Relaxed crystal structures

CsIn3O5 (Pnma), relaxed in r2SCAN:
{"group": "Pnma", "cell": {"a": 10.181, "b": 3.358, "c": 16.517}, "sites": [["Cs", "4c", 0.0345, 0.25, 0.121], ["In", "4c", 0.104, 0.25, 0.6652], ["In", "4c", 0.1861, 0.25, 0.3206], ["In", "4c", 0.3557, 0.25, 0.9903], ["O", "4c", 0.0251, 0.25, 0.4237], ["O", "4c", 0.2179, 0.25, 0.5578], ["O", "4c", 0.2283, 0.25, 0.8899], ["O", "4c", 0.3141, 0.25, 0.2205], ["O", "4c", 0.4266, 0.25, 0.7723]]}

InGaO3 (P63/mmc), no spin, relaxed in r2SCAN:
{"group": "P6_3/mmc", "cell": {"a": 3.321, "c": 12.045}, "sites": [["In", "2a", 0, 0, 0], ["Ga", "2c", "1/3", "2/3", 0.25], ["O", "2b", 0, 0, 0.25], ["O", "4f", "1/3", "2/3", 0.0875]]}
